Relaxed surfaces of Zr3Ni3Sb4 (I-43d)

Miller indices refer to the conventional cell with roughly a = 9.1 Å. A slab's termination, or an adsorbate's site, needn't be the most stable one. Unless it was free, the lattice is the bulk crystal's, which may come from another functional.

A (110) slab (12 Ni, 16 Sb and 12 Zr atoms), relaxed in RPBE:
40
Lattice="7.9691 0 0 -2.6564 7.5134 0 0 0 28.0136" pbc="T T F"
Sb 3.073 7.497 7.519
Sb 2.231 3.012 8.316
Ni 4.765 2.111 8.448
Zr 4.482 5.059 8.682
Ni 2.024 5.601 9.195
Zr -0.555 2.027 9.257
Sb -0.478 5.106 9.452
Ni -2.078 7.066 9.9
Zr 3.306 0.451 9.98
Sb 4.849 3.087 10.788
Sb 3.488 6.954 10.803
Ni -0.671 3.371 11.536
Zr 1.945 4.242 11.48
Sb 0.872 1.298 11.81
Zr 5.938 5.658 12.342
Ni 3.293 1.88 12.397
Sb 0.845 6.89 12.931
Zr 5.941 1.428 13.193
Ni 3.269 6.123 13.218
Sb -0.053 3.782 14.019
Sb 3.931 3.782 13.995
Zr 1.957 1.428 14.821
Ni -0.716 6.123 14.796
Sb 4.83 6.89 15.083
Ni 7.277 1.88 15.616
Zr 1.954 5.658 15.671
Sb 4.856 1.298 16.204
Ni 3.314 3.371 16.477
Zr 5.93 4.242 16.534
Sb 0.864 3.087 17.226
Sb -0.496 6.954 17.211
Zr 7.291 0.451 18.033
Ni 1.906 7.066 18.114
Sb 3.506 5.106 18.561
Zr 3.43 2.027 18.756
Ni -1.961 5.601 18.819
Zr 0.498 5.059 19.332
Ni 0.78 2.111 19.565
Sb 6.216 3.012 19.697
Sb -0.912 7.497 20.494

A (110) slab with C added as an adsorbate (1 C, 12 Ni, 16 Sb and 12 Zr atoms), relaxed in RPBE with the first 29 atoms held:
41
Lattice="7.9691 0 0 -2.6564 7.5134 0 0 0 28.0136" pbc="T T F"
Sb 3.073 7.497 6.269
Sb 2.231 3.012 7.066
Ni 4.765 2.111 7.198
Zr 4.482 5.059 7.432
Ni 2.024 5.601 7.945
Zr -0.555 2.027 8.007
Sb -0.478 5.106 8.202
Ni -2.078 7.066 8.65
Zr 3.306 0.451 8.73
Sb 4.849 3.087 9.538
Sb 3.488 6.954 9.553
Zr 1.945 4.242 10.23
Ni -0.671 3.371 10.286
Sb 0.872 1.298 10.56
Ni 3.293 1.88 11.147
Zr 5.938 5.658 11.092
Sb 0.845 6.89 11.681
Zr 5.941 1.428 11.943
Ni 3.269 6.123 11.968
Sb 3.931 3.782 12.745
Sb -0.053 3.782 12.769
Ni -0.716 6.123 13.546
Zr 1.957 1.428 13.571
Sb 4.83 6.89 13.833
Ni 7.277 1.88 14.366
Zr 1.954 5.658 14.421
Sb 4.856 1.298 14.954
Ni 3.314 3.371 15.227
Zr 5.93 4.242 15.284
Sb -0.529 6.935 15.933
Sb 0.868 3.113 15.999
Zr 7.269 0.507 16.783
Ni 1.946 7.095 16.852
Sb 3.49 5.072 17.224
Zr 3.328 1.958 17.639
Ni 5.966 5.612 17.555
Zr 0.47 5.143 18.173
Ni 0.635 2.16 18.341
C 0.792 7.358 18.321
Sb 6.143 3.064 18.476
Sb -1.189 7.509 19.352

A (110) slab with C added as an adsorbate (1 C, 12 Ni, 16 Sb and 12 Zr atoms), relaxed in RPBE with the first 29 atoms held:
41
Lattice="7.9691 0 0 -2.6564 7.5134 0 0 0 28.0136" pbc="T T F"
Sb 3.073 7.497 6.269
Sb 2.231 3.012 7.066
Ni 4.765 2.111 7.198
Zr 4.482 5.059 7.432
Ni 2.024 5.601 7.945
Zr -0.555 2.027 8.007
Sb -0.478 5.106 8.202
Ni -2.078 7.066 8.65
Zr 3.306 0.451 8.73
Sb 4.849 3.087 9.538
Sb 3.488 6.954 9.553
Zr 1.945 4.242 10.23
Ni -0.671 3.371 10.286
Sb 0.872 1.298 10.56
Ni 3.293 1.88 11.147
Zr 5.938 5.658 11.092
Sb 0.845 6.89 11.681
Zr 5.941 1.428 11.943
Ni 3.269 6.123 11.968
Sb 3.931 3.782 12.745
Sb -0.053 3.782 12.769
Ni -0.716 6.123 13.546
Zr 1.957 1.428 13.571
Sb 4.83 6.89 13.833
Ni 7.277 1.88 14.366
Zr 1.954 5.658 14.421
Sb 4.856 1.298 14.954
Ni 3.314 3.371 15.227
Zr 5.93 4.242 15.284
Sb 0.844 3.096 16.01
Sb -0.446 6.92 15.985
Zr 7.344 0.464 16.858
Ni 1.984 7.032 16.874
Sb 3.508 5.013 17.273
C 5.353 1.203 17.487
Ni 6.008 5.496 17.548
Zr 3.29 1.913 17.612
Zr 0.495 5.105 18.118
Ni 0.587 2.205 18.419
Sb 6.097 2.996 18.676
Sb -1.145 7.478 19.288

A (110) slab with C added as an adsorbate (1 C, 12 Ni, 16 Sb and 12 Zr atoms), relaxed in RPBE with the first 29 atoms held:
41
Lattice="7.9691 0 0 -2.6564 7.5134 0 0 0 28.0136" pbc="T T F"
Sb 3.073 7.497 6.269
Sb 2.231 3.012 7.066
Ni 4.765 2.111 7.198
Zr 4.482 5.059 7.432
Ni 2.024 5.601 7.945
Zr -0.555 2.027 8.007
Sb -0.478 5.106 8.202
Ni -2.078 7.066 8.65
Zr 3.306 0.451 8.73
Sb 4.849 3.087 9.538
Sb 3.488 6.954 9.553
Zr 1.945 4.242 10.23
Ni -0.671 3.371 10.286
Sb 0.872 1.298 10.56
Ni 3.293 1.88 11.147
Zr 5.938 5.658 11.092
Sb 0.845 6.89 11.681
Zr 5.941 1.428 11.943
Ni 3.269 6.123 11.968
Sb 3.931 3.782 12.745
Sb -0.053 3.782 12.769
Ni -0.716 6.123 13.546
Zr 1.957 1.428 13.571
Sb 4.83 6.89 13.833
Ni 7.277 1.88 14.366
Zr 1.954 5.658 14.421
Sb 4.856 1.298 14.954
Ni 3.314 3.371 15.227
Zr 5.93 4.242 15.284
Sb 0.984 2.924 15.97
Sb -0.564 6.92 15.994
Zr 7.237 0.575 16.807
Ni 1.792 7.302 16.979
Sb 3.243 5.271 17.29
C 6.206 3.71 17.541
Ni 5.721 5.686 17.54
Zr 4.297 2.551 17.671
Zr 0.172 4.729 17.992
Ni 1.015 1.855 18.349
Sb 2.741 0.128 18.975
Sb 6.727 2.419 19.35

A (110) slab with C added as an adsorbate (1 C, 12 Ni, 16 Sb and 12 Zr atoms), relaxed in RPBE with the first 29 atoms held:
41
Lattice="7.9691 0 0 -2.6564 7.5134 0 0 0 28.0136" pbc="T T F"
Sb 3.073 7.497 6.269
Sb 2.231 3.012 7.066
Ni 4.765 2.111 7.198
Zr 4.482 5.059 7.432
Ni 2.024 5.601 7.945
Zr -0.555 2.027 8.007
Sb -0.478 5.106 8.202
Ni -2.078 7.066 8.65
Zr 3.306 0.451 8.73
Sb 4.849 3.087 9.538
Sb 3.488 6.954 9.553
Zr 1.945 4.242 10.23
Ni -0.671 3.371 10.286
Sb 0.872 1.298 10.56
Ni 3.293 1.88 11.147
Zr 5.938 5.658 11.092
Sb 0.845 6.89 11.681
Zr 5.941 1.428 11.943
Ni 3.269 6.123 11.968
Sb 3.931 3.782 12.745
Sb -0.053 3.782 12.769
Ni -0.716 6.123 13.546
Zr 1.957 1.428 13.571
Sb 4.83 6.89 13.833
Ni 7.277 1.88 14.366
Zr 1.954 5.658 14.421
Sb 4.856 1.298 14.954
Ni 3.314 3.371 15.227
Zr 5.93 4.242 15.284
Sb -0.484 6.923 15.947
Sb 0.889 3.025 16
Zr 7.19 0.466 16.809
Ni 1.802 7.189 17.028
Sb 3.513 5.199 17.237
Zr 3.589 2.232 17.533
Ni -1.923 5.783 17.728
Zr 0.59 5.02 18.077
Ni 0.965 1.936 18.309
C 0.768 0.075 18.351
Sb 6.302 3.134 18.467
Sb 2.747 0.154 19.487

A (110) slab with C added as an adsorbate (1 C, 12 Ni, 16 Sb and 12 Zr atoms), relaxed in RPBE with the first 29 atoms held:
41
Lattice="7.9691 0 0 -2.6564 7.5134 0 0 0 28.0136" pbc="T T F"
Sb 3.073 7.497 6.269
Sb 2.231 3.012 7.066
Ni 4.765 2.111 7.198
Zr 4.482 5.059 7.432
Ni 2.024 5.601 7.945
Zr -0.555 2.027 8.007
Sb -0.478 5.106 8.202
Ni -2.078 7.066 8.65
Zr 3.306 0.451 8.73
Sb 4.849 3.087 9.538
Sb 3.488 6.954 9.553
Zr 1.945 4.242 10.23
Ni -0.671 3.371 10.286
Sb 0.872 1.298 10.56
Ni 3.293 1.88 11.147
Zr 5.938 5.658 11.092
Sb 0.845 6.89 11.681
Zr 5.941 1.428 11.943
Ni 3.269 6.123 11.968
Sb 3.931 3.782 12.745
Sb -0.053 3.782 12.769
Ni -0.716 6.123 13.546
Zr 1.957 1.428 13.571
Sb 4.83 6.89 13.833
Ni 7.277 1.88 14.366
Zr 1.954 5.658 14.421
Sb 4.856 1.298 14.954
Ni 3.314 3.371 15.227
Zr 5.93 4.242 15.284
Sb 0.818 3.102 15.974
Sb -0.429 6.861 15.991
Zr 7.352 0.233 16.726
Ni 2.108 7.13 16.888
Sb 3.54 4.949 17.341
Zr 3.011 1.797 17.497
Ni 6.061 5.373 17.63
Zr 0.566 5.136 18.156
Ni 0.17 2.282 18.313
C -1.131 3.685 18.284
Sb 5.677 1.817 18.908
Sb 1.366 0.038 19.257
